Relaxed point defects in HgCd3In8Se16 (P-42m)

Each is one defect in a periodic cell, named by the atoms that it adds and removes. Nearby atoms may have rearranged, and its site needn't be the most stable one. Unless it was free, the lattice is the bulk crystal's, which may come from another functional.

One In vacancy (Cd9Hg3In23Se48, net moment 1 μB), relaxed in r2SCAN+rVV10:
83
Lattice="11.5906 0 0 0 11.5906 0 11.5906 11.5906 17.8721" pbc="T T T"
Cd 5.739 5.739 0.029
Cd 0.085 5.838 0.026
Cd 5.842 11.572 0.089
Se 7.501 1.66 1.323
Se 9.77 9.916 1.306
Se 4.139 4.143 1.393
Se 10.107 4.21 1.413
Se 7.329 7.339 1.406
Se 1.66 7.465 1.392
Se 4.303 10.473 1.869
Se 1.373 12.416 2.115
In 11.507 8.762 2.838
In 5.817 2.833 2.944
In 2.903 5.795 2.979
In 8.713 5.795 2.979
In 5.817 8.757 3.013
In 8.628 11.591 2.979
In 11.507 2.828 3.119
Se 12.964 10.765 3.842
Se 4.303 12.709 4.088
Se 10.107 7.381 4.544
Se 13.251 4.125 4.565
Se 7.329 4.251 4.551
Se 4.139 7.448 4.564
Se 7.501 9.93 4.635
Se 9.77 13.265 4.652
Cd 11.675 5.753 5.931
Cd 5.739 5.852 5.929
Cd 5.842 11.609 5.869
Hg 11.449 11.683 5.963
Se 7.394 7.38 7.329
Se 13.212 7.398 7.318
Se 10.019 9.953 7.328
Se 15.829 10.027 7.31
Se 7.384 13.181 7.341
Se 13.214 13.167 7.299
Se 10.03 15.804 7.321
Se 15.806 15.775 7.319
In 8.709 5.792 8.92
In 14.516 5.792 8.909
In 5.803 8.706 8.911
In 11.63 8.681 8.941
In 8.704 11.581 8.912
In 14.511 11.582 8.918
In 5.801 14.483 8.936
In 11.626 14.481 8.903
Se 10.015 7.385 10.52
Se 15.819 7.379 10.511
Se 7.399 9.998 10.518
Se 13.225 9.984 10.528
Se 10.016 13.186 10.494
Se 15.798 13.18 10.53
Se 7.405 15.791 10.52
Se 13.196 15.805 10.508
Hg 11.608 11.591 11.915
Cd 17.4 11.591 11.915
Cd 11.605 17.386 11.915
Cd 17.411 17.386 11.915
Se 10.016 9.995 13.335
Se 15.798 10.001 13.3
Se 13.225 13.197 13.301
Se 18.99 13.183 13.312
Se 10.015 15.796 13.309
Se 15.819 15.803 13.319
Se 13.196 18.967 13.321
Se 18.996 18.981 13.309
In 14.511 11.599 14.911
In 20.294 11.601 14.918
In 11.63 14.501 14.888
In 17.393 14.475 14.919
In 14.516 17.389 14.92
In 20.299 17.389 14.909
In 11.626 20.291 14.926
In 17.391 20.289 14.894
Se 15.829 13.154 16.52
Se 21.609 13.229 16.501
Se 13.212 15.783 16.511
Se 18.984 15.801 16.501
Se 15.806 18.997 16.511
Se 21.621 18.968 16.508
Se 13.214 21.605 16.53
Se 18.974 21.591 16.489
Hg 23.039 23.089 17.867
